Relaxed structures from a DFT study of N on O's site in amorphous InGaZnO4 of low density (4.75 g/cm³)

They can include metastable forms and reference structures, such as a clean host or a free molecule. Learned potentials proposed many of the starting structures, and made any amorphous part.

A periodic cell (Ga24In24NO95Zn24, charge +1), relaxed in r2SCAN:
168
Lattice="13.7357 0 0 0 13.7357 0 0 0 13.7357" pbc="T T T"
O 4.674 4.971 0.045
O 12.237 10.081 0.015
Ga 9.712 1.87 0.149
O 13.079 3.25 0.074
Ga 9.313 5.072 0.192
O 9.195 9.623 0.216
Ga 13.113 11.688 0.194
O 7.883 1.249 0.302
O 6.599 7.502 0.296
O 9.123 12.477 0.321
Ga 6.271 5.723 0.507
Zn 2.683 9.375 0.458
O 10.182 3.548 0.844
Zn 5.156 8.499 0.846
O 6.4 11.887 0.837
O 11.963 12.914 0.909
In 1.363 3.337 1.032
Zn 8.292 8.105 1.033
O 1.025 11.576 0.974
In 4.224 1.882 1.128
O 1.879 5.452 1.071
O 0.972 8.845 1.34
O 9.16 6.422 1.421
Ga 12.02 3.88 1.49
Zn 2.018 13.254 1.531
O 3.991 13.514 1.47
O 0.613 0.958 1.57
In 8.325 10.998 1.585
O 11.755 5.695 1.721
In 0.133 6.385 1.652
O 4.119 9.632 1.9
O 9.888 1.067 2.012
Zn 7.876 0.884 2.264
O 6.394 5.447 2.337
Ga 10.741 13.225 2.281
O 2.771 2.734 2.421
O 0.076 4.198 2.447
O 7.726 9.285 2.564
Zn 5.468 12.339 2.588
Ga 10.335 6.135 2.821
In 0.915 10.47 2.83
O 5.338 2.672 2.853
O 8.137 2.74 2.906
O 9.775 11.793 2.92
O 11.687 2.837 3.001
Ga 6.74 3.829 3.117
Zn 3.716 4.007 3.32
O 6.66 13.666 3.269
Zn 0.058 0.186 3.361
Ga 9.896 2.755 3.41
O 1.474 12.57 3.441
O 13.701 7.094 3.518
O 12.721 10.195 3.532
Ga 4.046 9.651 3.729
O 11.99 13.185 3.681
O 10.502 7.657 3.824
O 9.77 4.729 3.934
Zn 12.329 8.379 3.851
In 5.921 6.625 4.026
Zn 8.722 8.688 4.047
O 4.606 11.406 4.022
Zn 5.532 1.104 4.204
In 13.327 3.288 4.2
O 4.167 5.451 4.287
O 2.261 9.934 4.347
In 11.152 11.206 4.377
O 4.648 8.156 4.601
O 7.837 7.034 4.656
O 3.772 0.567 4.931
O 10.069 1.674 4.924
O 6.785 4.59 4.862
In 2.971 12.366 4.916
O 13.513 1.378 5.013
Ga 8.583 5.385 5.238
Zn 11.547 0.46 5.281
Ga 0.083 6.589 5.284
O 9.831 9.785 5.377
Zn 3.435 6.739 5.477
O 13.628 4.755 5.565
O 1.657 7.334 5.838
O 12.561 7.827 5.841
O 5.72 1.943 6.001
In 10.582 7.936 6.206
O 11.124 12.187 6.206
Zn 1.827 9.658 6.262
Ga 6.617 3.473 6.367
Ga 3.868 1.518 6.487
O 8.472 3.797 6.533
O 9.553 6.224 6.613
O 2.41 11.509 6.69
Zn 0.484 0.953 6.774
In 9.847 2.346 6.825
Zn 10.048 10.739 7.16
O 2.394 0.608 7.376
O 11.245 0.907 7.376
Zn 13.325 4.179 7.391
O 3.678 6.292 7.411
O 3.501 2.935 7.544
O 11.332 3.68 7.628
O 13.569 13.04 7.646
In 1.81 7.025 7.944
Ga 11.77 12.892 7.87
O 6.152 4.177 7.969
O 10.178 9.002 7.997
O 1.433 9.068 7.999
O 0.138 2.429 8.138
O 0.027 5.865 8.155
In 9.892 5.086 8.255
In 1.736 12.486 8.399
In 4.166 4.684 8.547
O 10.454 11.849 8.73
In 2.145 2.173 9.013
In 11.956 2.085 9.057
O 9.193 2.427 9.126
O 2.32 4.263 9.547
O 10.989 6.323 9.503
Ga 6.79 3.667 9.64
N 8.758 3.846 9.581
Ga 12.851 6.295 9.668
In 10.899 8.453 9.772
O 11.809 0.031 9.905
O 1.557 0.319 10.005
O 12.934 8.139 9.954
O 1.55 11.208 10.019
O 1.946 7.209 10.052
In 1.044 9.152 10.059
O 6.749 1.905 10.317
O 5.312 4.441 10.429
Ga 10.36 12.603 10.379
Ga 8.524 1.509 10.668
O 11.656 3.224 10.675
Ga 1.659 5.537 10.711
Zn 13.534 0.044 10.763
O 3.549 1.953 10.803
O 13.582 5.3 11.06
O 8.872 13.5 11.052
Zn 10.001 4.044 11.195
Zn 5.246 1.081 11.282
Zn 13.114 3.55 11.845
O 10.695 8.429 11.791
O 10.732 11.471 11.782
Ga 2.202 1.211 11.924
O 0.36 1.715 11.879
In 4.131 3.719 12.04
O 5.767 13.139 12.013
O 8.944 2.578 12.125
O 0.872 9.628 12.144
In 1.755 11.6 12.053
O 2.62 5.139 12.168
O 10.256 5.473 12.426
O 13.585 12.729 12.454
Zn 11.528 6.811 12.609
O 2.704 13.369 12.701
Ga 10.57 9.922 12.835
O 11.099 1.063 12.978
O 5.354 2.229 13.05
O 3.407 10.701 12.98
In 7.507 13.133 13.049
Zn 7.156 2.836 13.102
Zn 10.673 12.938 13.059
O 2.678 2.446 13.365
O 7.567 4.644 13.52
O 13.118 7.161 13.519
Ga 13.679 8.878 13.512
In 4.505 12.316 13.478
O 3.61 7.778 13.62
In 13.073 1.004 13.657
Ga 3.151 6.075 13.669

A periodic cell (Ga24In24NO95Zn24, charge +1), relaxed in HSE06:
168
Lattice="13.7357 0 0 0 13.7357 0 0 0 13.7357" pbc="T T T"
O 4.661 4.99 0.041
O 13.088 3.243 0.083
Ga 9.719 1.863 0.157
Ga 9.304 5.063 0.193
O 9.206 9.623 0.186
Ga 13.137 11.689 0.197
O 7.893 1.235 0.301
O 6.596 7.488 0.29
O 9.119 12.461 0.294
Ga 6.264 5.716 0.517
Zn 2.675 9.382 0.475
O 10.189 3.547 0.828
Zn 5.134 8.491 0.787
O 6.403 11.886 0.83
O 11.969 12.903 0.896
In 1.369 3.363 1.025
O 1.833 5.472 1.018
Zn 8.291 8.105 1.01
O 1.016 11.574 1.029
In 4.213 1.885 1.124
O 0.954 8.864 1.34
O 9.167 6.42 1.412
O 3.983 13.524 1.445
Ga 12.018 3.876 1.488
O 0.604 0.935 1.584
In 0.108 6.391 1.646
In 8.35 10.987 1.56
Zn 2.018 13.239 1.584
O 11.754 5.683 1.739
O 4.116 9.588 1.907
O 9.897 1.054 2.009
Zn 7.894 0.886 2.274
Ga 10.756 13.219 2.27
O 2.781 2.76 2.396
O 0.08 4.185 2.446
O 6.37 5.442 2.35
O 7.757 9.294 2.544
Zn 5.489 12.332 2.586
Ga 10.326 6.136 2.821
O 5.344 2.664 2.856
O 8.147 2.752 2.891
In 0.9 10.462 2.86
O 9.791 11.783 2.897
O 11.67 2.862 3.009
Ga 6.744 3.826 3.121
Zn 3.744 3.992 3.337
O 6.669 13.665 3.272
Zn 0.059 0.173 3.385
Ga 9.889 2.781 3.436
O 13.69 7.09 3.51
O 1.484 12.562 3.485
O 12.72 10.19 3.58
Ga 4.041 9.634 3.727
O 11.983 13.179 3.679
O 10.483 7.651 3.826
O 9.752 4.743 3.944
Zn 12.314 8.367 3.869
In 5.912 6.606 4.048
O 4.599 11.392 4.008
Zn 8.703 8.681 4.054
Zn 5.552 1.097 4.226
In 13.319 3.284 4.189
O 4.18 5.431 4.324
O 2.26 9.922 4.355
In 11.139 11.208 4.376
O 4.65 8.145 4.602
O 7.813 7.031 4.68
O 10.061 1.7 4.942
O 6.795 4.572 4.867
In 2.998 12.363 4.926
O 3.795 0.553 4.956
O 13.505 1.39 5.009
Zn 11.521 0.461 5.27
Ga 8.577 5.391 5.257
Ga 0.073 6.572 5.271
O 9.832 9.783 5.38
Zn 3.441 6.731 5.501
O 13.598 4.741 5.551
O 1.647 7.276 5.844
O 12.533 7.783 5.84
O 5.735 1.934 6.025
In 10.569 7.936 6.214
O 11.105 12.202 6.19
Zn 1.848 9.696 6.284
Ga 6.624 3.469 6.38
Ga 3.885 1.509 6.505
O 8.474 3.793 6.539
O 9.544 6.228 6.636
O 2.441 11.536 6.705
Zn 0.479 0.962 6.774
In 9.852 2.358 6.842
Zn 10.023 10.748 7.158
O 2.394 0.621 7.374
O 11.238 0.918 7.386
Zn 13.314 4.187 7.385
O 3.682 6.3 7.442
O 3.523 2.924 7.562
O 11.321 3.684 7.647
O 13.566 13.029 7.621
Ga 11.769 12.899 7.85
In 1.808 7.022 7.941
O 6.152 4.179 7.973
O 10.18 9.006 7.996
O 1.444 9.056 7.997
O 0.136 2.435 8.139
O 0.04 5.858 8.167
In 9.894 5.094 8.272
In 1.73 12.507 8.397
In 4.171 4.682 8.549
O 10.459 11.864 8.714
In 2.147 2.177 9.007
In 11.969 2.083 9.055
O 9.173 2.452 9.129
O 2.326 4.258 9.53
O 11.006 6.328 9.494
Ga 6.794 3.681 9.642
N 8.76 3.842 9.572
Ga 12.867 6.304 9.671
In 10.908 8.446 9.753
O 11.824 0.036 9.896
O 12.937 8.15 9.938
O 1.542 0.334 9.975
O 1.925 7.206 10.044
O 1.568 11.203 9.999
In 1.048 9.151 10.051
O 6.748 1.92 10.319
O 5.314 4.447 10.428
Ga 10.365 12.617 10.359
Ga 8.518 1.513 10.66
O 11.656 3.203 10.674
Ga 1.665 5.527 10.693
Zn 13.541 0.037 10.782
O 3.542 1.965 10.809
O 8.882 13.51 11.025
O 13.593 5.291 11.051
Zn 10.004 4.032 11.204
Zn 5.243 1.084 11.273
Zn 13.109 3.543 11.848
O 10.686 8.455 11.759
O 10.739 11.492 11.762
Ga 2.207 1.22 11.931
O 0.366 1.699 11.899
In 4.142 3.724 12.039
In 1.782 11.592 12.022
O 5.781 13.147 12.018
O 8.942 2.566 12.124
O 2.639 5.136 12.14
O 0.878 9.632 12.133
O 10.235 5.479 12.428
O 13.63 12.715 12.463
Zn 11.481 6.845 12.618
O 2.744 13.36 12.624
Ga 10.576 9.944 12.807
O 11.117 1.065 13.001
O 3.404 10.72 13.002
O 5.345 2.24 13.059
Zn 7.16 2.821 13.109
Zn 10.678 12.942 13.056
In 7.503 13.129 13.057
O 2.67 2.447 13.372
O 7.558 4.628 13.55
O 13.075 7.187 13.537
Ga 13.677 8.887 13.504
In 4.506 12.332 13.463
Ga 3.135 6.081 13.641
O 3.578 7.785 13.585
In 13.086 1.003 13.672
O 12.243 10.097 13.722

A periodic cell (Ga24In24NO95Zn24, net moment 1 μB), relaxed in r2SCAN:
168
Lattice="13.7357 0 0 0 13.7357 0 0 0 13.7357" pbc="T T T"
O 13.083 3.241 0.048
O 4.665 4.975 0.019
Ga 9.721 1.865 0.076
O 7.897 1.256 0.238
Ga 9.326 5.064 0.178
O 9.205 9.61 0.163
Ga 13.12 11.686 0.161
O 6.61 7.472 0.268
O 9.131 12.475 0.282
Zn 2.712 9.393 0.445
Ga 6.28 5.69 0.483
O 10.189 3.526 0.809
Zn 5.172 8.47 0.823
O 6.414 11.906 0.778
O 1.032 11.575 0.94
O 11.973 12.909 0.884
In 1.369 3.332 0.99
Zn 8.307 8.092 0.992
In 4.25 1.891 1.085
O 1.901 5.451 1.098
O 1.005 8.864 1.335
O 9.144 6.401 1.417
O 4.01 13.524 1.429
O 0.625 0.95 1.53
Ga 12.011 3.848 1.469
In 8.33 10.996 1.525
Zn 2.036 13.254 1.466
O 11.749 5.664 1.711
In 0.127 6.349 1.656
O 4.147 9.607 1.882
O 9.891 1.056 1.971
Zn 7.875 0.882 2.195
O 6.371 5.422 2.32
Ga 10.747 13.221 2.254
O 2.784 2.732 2.369
O 0.076 4.173 2.417
O 7.731 9.283 2.509
Zn 5.478 12.348 2.537
O 5.332 2.663 2.842
O 8.135 2.735 2.849
Ga 10.328 6.111 2.808
In 0.915 10.479 2.811
O 9.784 11.778 2.877
O 11.68 2.823 3.001
Ga 6.741 3.811 3.107
O 6.657 13.684 3.229
Zn 0.083 0.183 3.325
Zn 3.719 4.001 3.288
Ga 9.88 2.741 3.403
O 1.492 12.56 3.402
O 13.678 7.07 3.515
O 12.716 10.184 3.498
Ga 4.056 9.648 3.707
O 11.994 13.189 3.665
O 10.498 7.636 3.792
Zn 12.319 8.373 3.84
O 9.751 4.705 3.913
In 5.909 6.603 4.012
Zn 8.707 8.669 4.004
O 4.616 11.408 3.976
Zn 5.53 1.1 4.199
In 13.336 3.292 4.184
O 4.161 5.434 4.281
O 2.271 9.936 4.327
In 11.135 11.183 4.353
O 7.828 7.007 4.614
O 4.638 8.145 4.583
O 3.761 0.564 4.909
O 10.012 1.66 4.912
O 6.796 4.551 4.863
In 2.98 12.36 4.887
O 13.587 1.385 4.963
Zn 11.605 0.567 5.186
Ga 8.57 5.35 5.223
Ga 0.046 6.571 5.287
O 9.791 9.741 5.332
Zn 3.412 6.73 5.456
O 13.578 4.741 5.572
O 1.631 7.319 5.812
O 12.529 7.817 5.832
O 5.683 1.94 6.003
In 10.541 7.908 6.18
Zn 1.847 9.658 6.245
O 11.161 12.015 6.216
Ga 6.609 3.453 6.398
Ga 3.819 1.521 6.465
O 8.46 3.74 6.594
O 9.533 6.188 6.577
O 2.483 11.49 6.675
Zn 0.373 0.931 6.811
In 9.781 2.179 6.876
O 11.456 0.855 7.162
Zn 10.045 10.692 7.155
O 2.367 0.601 7.365
Zn 13.219 4.129 7.397
O 3.649 6.296 7.388
O 3.404 2.96 7.481
O 11.252 3.639 7.601
O 13.603 12.945 7.638
Ga 11.785 12.85 7.802
In 1.776 7.012 7.92
O 6.089 4.181 7.969
O 10.12 8.965 7.981
O 1.428 9.061 7.972
O 0.026 5.815 8.131
O 0.056 2.392 8.177
In 9.802 5.025 8.23
In 1.771 12.466 8.376
In 4.099 4.671 8.518
O 10.416 11.876 8.693
O 9.535 1.805 8.959
In 2.08 2.173 8.982
In 11.773 2.038 9.068
O 10.99 6.305 9.411
O 2.277 4.247 9.561
Ga 12.828 6.267 9.624
Ga 6.746 3.832 9.686
In 10.891 8.408 9.734
N 8.54 4.444 9.815
O 12.937 8.123 9.897
O 11.822 13.732 9.87
O 1.579 0.298 10.005
O 1.946 7.2 10.028
In 1.04 9.141 10.037
O 1.611 11.18 9.999
O 6.808 2.025 10.266
Ga 10.325 12.625 10.338
O 5.2 4.504 10.418
Ga 8.599 1.526 10.5
O 11.61 3.301 10.642
Zn 13.535 0.043 10.715
Ga 1.626 5.541 10.711
O 3.559 1.95 10.757
O 13.548 5.331 11.065
O 8.845 13.501 11.071
Zn 5.302 1.144 11.208
Zn 9.948 4.123 11.154
O 10.731 11.466 11.735
O 0.36 1.719 11.837
Zn 13.068 3.549 11.812
O 10.735 8.414 11.76
Ga 2.207 1.192 11.864
O 8.975 2.559 12.031
In 4.079 3.72 12.02
In 1.767 11.593 12.031
O 5.776 13.186 11.952
O 0.881 9.622 12.125
O 2.558 5.138 12.188
O 13.593 12.723 12.419
O 10.314 5.478 12.454
Zn 11.588 6.807 12.588
O 2.694 13.37 12.697
Ga 10.586 9.917 12.786
O 11.12 1.048 12.934
In 7.553 13.152 12.945
O 5.369 2.26 13.002
Zn 7.194 2.825 12.969
O 3.432 10.717 12.963
Zn 10.687 12.923 13.022
O 2.681 2.434 13.323
In 4.534 12.347 13.419
O 7.584 4.625 13.492
O 13.155 7.163 13.535
Ga 13.706 8.882 13.516
In 13.091 0.994 13.613
O 3.611 7.782 13.591
Ga 3.143 6.081 13.664
O 12.248 10.076 13.722

A periodic cell (Ga24In24NO95Zn24, net moment 1 μB), relaxed in HSE06:
168
Lattice="13.7357 0 0 0 13.7357 0 0 0 13.7357" pbc="T T T"
O 4.652 4.989 0.019
Ga 9.727 1.855 0.085
O 13.089 3.232 0.058
O 9.215 9.609 0.139
O 7.908 1.239 0.236
Ga 9.314 5.055 0.183
Ga 13.144 11.688 0.164
O 6.605 7.458 0.263
O 9.127 12.458 0.259
Ga 6.271 5.684 0.494
Zn 2.704 9.401 0.459
O 10.194 3.523 0.792
Zn 5.149 8.464 0.766
O 6.417 11.903 0.769
O 11.982 12.898 0.877
In 1.372 3.347 0.983
O 1.85 5.463 1.037
Zn 8.304 8.093 0.971
O 1.026 11.578 0.991
In 4.239 1.892 1.077
O 0.988 8.889 1.334
O 9.148 6.4 1.411
O 4.004 13.533 1.404
O 0.618 0.931 1.543
Ga 12.006 3.838 1.468
In 8.352 10.987 1.504
Zn 2.037 13.242 1.52
In 0.098 6.345 1.648
O 11.744 5.647 1.727
O 4.143 9.566 1.888
O 9.899 1.042 1.967
Zn 7.894 0.882 2.206
Ga 10.761 13.214 2.248
O 2.796 2.756 2.343
O 6.351 5.417 2.333
O 0.079 4.159 2.416
O 7.759 9.292 2.492
Zn 5.497 12.344 2.531
O 5.34 2.655 2.843
O 8.146 2.746 2.837
Ga 10.319 6.113 2.808
In 0.902 10.474 2.838
O 9.8 11.768 2.859
O 11.66 2.846 3.012
Ga 6.745 3.807 3.111
O 6.666 13.681 3.233
Zn 0.083 0.171 3.348
Zn 3.75 3.984 3.301
Ga 9.87 2.772 3.435
O 1.5 12.555 3.443
O 13.666 7.061 3.502
O 12.715 10.182 3.537
Ga 4.05 9.633 3.704
O 11.985 13.187 3.67
O 10.483 7.634 3.791
Zn 12.308 8.363 3.85
O 9.734 4.721 3.925
In 5.899 6.589 4.029
Zn 8.689 8.664 4.01
O 4.609 11.396 3.962
Zn 5.55 1.092 4.219
In 13.326 3.292 4.175
O 4.174 5.416 4.309
O 2.269 9.929 4.336
In 11.123 11.183 4.353
O 7.803 7.005 4.635
O 4.64 8.134 4.581
O 3.783 0.552 4.933
O 9.999 1.686 4.932
O 6.807 4.532 4.868
In 3.006 12.358 4.894
O 13.574 1.399 4.96
Zn 11.586 0.582 5.176
Ga 8.562 5.36 5.242
Ga 0.035 6.553 5.273
O 9.787 9.737 5.334
Zn 3.418 6.719 5.476
O 13.542 4.729 5.561
O 1.621 7.256 5.814
O 12.506 7.782 5.825
O 5.701 1.93 6.027
In 10.533 7.914 6.184
O 11.143 12.014 6.206
Zn 1.866 9.703 6.268
Ga 6.618 3.448 6.409
Ga 3.835 1.512 6.484
O 8.463 3.743 6.607
O 9.525 6.201 6.592
O 2.51 11.523 6.689
Zn 0.362 0.94 6.816
In 9.782 2.191 6.895
O 11.455 0.861 7.16
Zn 10.019 10.702 7.157
O 2.366 0.614 7.367
Zn 13.209 4.136 7.397
O 3.652 6.302 7.416
O 3.425 2.951 7.493
O 11.239 3.644 7.622
O 13.6 12.936 7.621
Ga 11.783 12.853 7.78
In 1.772 7.009 7.912
O 6.089 4.184 7.97
O 1.436 9.05 7.966
O 10.13 8.97 7.98
O 0.035 5.812 8.142
O 0.05 2.397 8.18
In 9.812 5.044 8.239
In 1.764 12.49 8.377
In 4.105 4.67 8.518
O 10.419 11.893 8.682
O 9.539 1.789 8.957
In 2.078 2.18 8.972
In 11.77 2.035 9.07
O 11.008 6.312 9.409
O 2.283 4.244 9.539
Ga 12.846 6.277 9.631
Ga 6.746 3.839 9.682
In 10.903 8.404 9.718
N 8.545 4.452 9.806
O 11.829 0.007 9.87
O 12.942 8.134 9.887
O 1.567 0.317 9.983
O 1.931 7.2 10.015
In 1.047 9.14 10.027
O 1.625 11.177 9.98
O 6.812 2.034 10.259
Ga 10.329 12.639 10.324
O 5.202 4.501 10.417
Ga 8.595 1.523 10.494
O 11.617 3.284 10.643
Zn 13.537 0.041 10.733
Ga 1.638 5.534 10.688
O 3.556 1.96 10.759
O 13.567 5.322 11.054
O 8.846 13.502 11.061
Zn 5.301 1.144 11.196
Zn 9.958 4.107 11.171
O 10.724 8.442 11.73
O 10.738 11.487 11.72
Zn 13.074 3.543 11.812
Ga 2.214 1.196 11.862
O 0.367 1.704 11.858
O 8.973 2.547 12.029
In 4.09 3.72 12.02
In 1.793 11.585 12.004
O 5.791 13.191 11.953
O 0.887 9.624 12.116
O 2.587 5.139 12.153
O 13.634 12.71 12.428
O 10.282 5.493 12.458
Zn 11.531 6.846 12.605
O 2.733 13.358 12.624
Ga 10.59 9.939 12.763
In 7.558 13.147 12.941
O 11.137 1.048 12.957
O 5.362 2.266 13.01
Zn 7.199 2.811 12.983
O 3.433 10.733 12.979
Zn 10.695 12.925 13.027
O 2.676 2.436 13.324
In 4.539 12.359 13.404
O 7.572 4.609 13.523
Ga 13.704 8.89 13.508
In 13.104 0.992 13.626
Ga 3.129 6.084 13.637
O 13.106 7.19 13.556
O 3.58 7.787 13.563
O 12.255 10.093 13.694

A periodic cell (Ga24In24NO95Zn24, charge -1), relaxed in r2SCAN:
168
Lattice="13.7357 0 0 0 13.7357 0 0 0 13.7357" pbc="T T T"
O 4.658 4.999 0.023
Ga 9.72 1.9 0.064
O 13.097 3.26 0.055
O 9.188 9.639 0.128
Ga 9.31 5.064 0.197
Ga 13.121 11.696 0.152
O 9.13 12.5 0.24
O 7.892 1.272 0.258
O 6.605 7.481 0.288
Zn 2.689 9.394 0.444
Ga 6.273 5.7 0.512
O 10.195 3.548 0.848
Zn 5.155 8.472 0.823
O 6.413 11.91 0.809
O 11.971 12.918 0.859
In 1.385 3.393 0.969
Zn 8.315 8.116 0.982
O 1.023 11.558 0.951
In 4.247 1.899 1.091
O 1.883 5.508 1.07
O 0.973 8.852 1.328
O 9.138 6.418 1.426
Zn 2.051 13.235 1.444
O 4.019 13.534 1.448
O 0.647 0.931 1.532
Ga 12.024 3.868 1.479
In 8.317 11.028 1.489
O 11.753 5.683 1.73
In 0.115 6.401 1.655
O 4.107 9.564 1.904
O 9.898 1.067 1.977
Zn 7.871 0.874 2.189
Ga 10.756 13.228 2.237
O 6.355 5.423 2.347
O 2.781 2.769 2.361
O 0.093 4.204 2.415
O 7.753 9.304 2.499
Zn 5.495 12.344 2.559
Ga 10.317 6.106 2.816
In 0.906 10.465 2.822
O 5.328 2.665 2.86
O 8.133 2.721 2.877
O 9.786 11.786 2.852
O 11.704 2.827 3.004
Ga 6.747 3.807 3.121
Zn 0.115 0.167 3.315
Zn 3.733 4.005 3.306
O 6.673 13.679 3.258
Ga 9.894 2.72 3.393
O 1.51 12.535 3.404
O 13.678 7.086 3.53
O 12.703 10.172 3.496
O 12.015 13.172 3.64
Ga 4.047 9.633 3.726
O 10.487 7.624 3.811
O 9.751 4.694 3.911
Zn 12.3 8.369 3.878
Zn 8.699 8.665 3.998
O 4.617 11.392 3.983
In 5.918 6.585 4.064
Zn 5.539 1.099 4.21
In 13.378 3.283 4.169
O 4.15 5.439 4.306
O 2.26 9.915 4.342
In 11.115 11.176 4.342
O 7.847 6.994 4.644
O 4.646 8.142 4.613
O 3.764 0.559 4.91
O 13.65 1.378 4.936
O 10.043 1.638 4.9
O 6.782 4.553 4.877
In 2.988 12.355 4.897
Zn 11.657 0.581 5.135
Ga 8.582 5.304 5.249
Ga 0.025 6.558 5.297
O 9.78 9.726 5.334
Zn 3.398 6.739 5.474
O 13.575 4.726 5.573
O 1.609 7.307 5.823
O 12.487 7.779 5.852
O 5.683 1.927 6.019
In 10.489 7.864 6.189
O 11.212 11.954 6.218
Zn 1.843 9.658 6.263
Ga 6.616 3.436 6.415
Ga 3.823 1.512 6.474
O 8.47 3.657 6.53
O 9.52 6.125 6.631
O 2.529 11.472 6.69
Zn 0.341 0.913 6.825
In 9.81 2.11 6.88
O 11.598 0.84 7.085
Zn 10.066 10.684 7.169
O 2.386 0.59 7.376
Zn 13.189 4.114 7.397
O 3.632 6.312 7.402
O 3.416 2.959 7.481
O 11.248 3.597 7.617
O 13.643 12.893 7.627
Ga 11.816 12.841 7.787
In 1.745 6.997 7.929
O 6.104 4.235 7.954
O 1.388 9.05 7.976
O 10.093 8.95 7.978
O 0.001 5.799 8.141
O 0.08 2.386 8.182
In 9.727 4.931 8.298
In 1.8 12.459 8.386
In 4.111 4.677 8.513
O 10.407 11.916 8.673
O 9.643 1.414 8.857
In 2.094 2.168 8.984
In 11.793 2.012 9.065
O 10.961 6.27 9.429
O 2.28 4.25 9.543
Ga 12.799 6.231 9.641
Ga 6.772 3.88 9.691
In 10.874 8.376 9.72
N 8.61 4.022 9.774
O 11.883 13.719 9.843
O 12.921 8.094 9.921
O 1.606 0.282 10.018
O 1.94 7.196 10.034
In 1.025 9.13 10.046
O 1.661 11.155 10.003
O 6.76 2.044 10.292
Ga 10.255 12.776 10.271
Ga 8.641 1.843 10.362
O 5.197 4.541 10.408
O 11.602 3.275 10.642
Zn 13.56 0.032 10.724
Ga 1.625 5.527 10.702
O 3.558 1.957 10.766
O 13.555 5.303 11.063
O 8.861 13.702 11.064
Zn 5.313 1.139 11.198
Zn 9.954 4.189 11.171
O 10.689 8.469 11.739
O 10.666 11.544 11.671
O 0.374 1.713 11.847
Zn 13.057 3.528 11.807
Ga 2.221 1.197 11.88
In 4.103 3.729 12.011
In 1.798 11.599 12.03
O 5.781 13.179 11.955
O 8.999 2.609 12.102
O 0.897 9.624 12.132
O 2.564 5.131 12.178
O 13.628 12.715 12.417
O 10.289 5.527 12.482
Zn 11.518 6.889 12.613
Ga 10.544 10.002 12.726
O 2.708 13.378 12.727
In 7.619 13.242 12.835
Zn 7.196 2.828 12.942
O 11.15 1.09 12.957
O 5.365 2.271 13.017
O 3.445 10.733 12.996
Zn 10.69 12.974 12.975
O 2.685 2.451 13.328
In 4.575 12.355 13.444
O 7.567 4.622 13.539
O 13.111 7.191 13.529
O 3.607 7.808 13.549
Ga 13.676 8.903 13.501
In 13.11 1.009 13.63
Ga 3.143 6.106 13.635
O 12.223 10.107 13.666
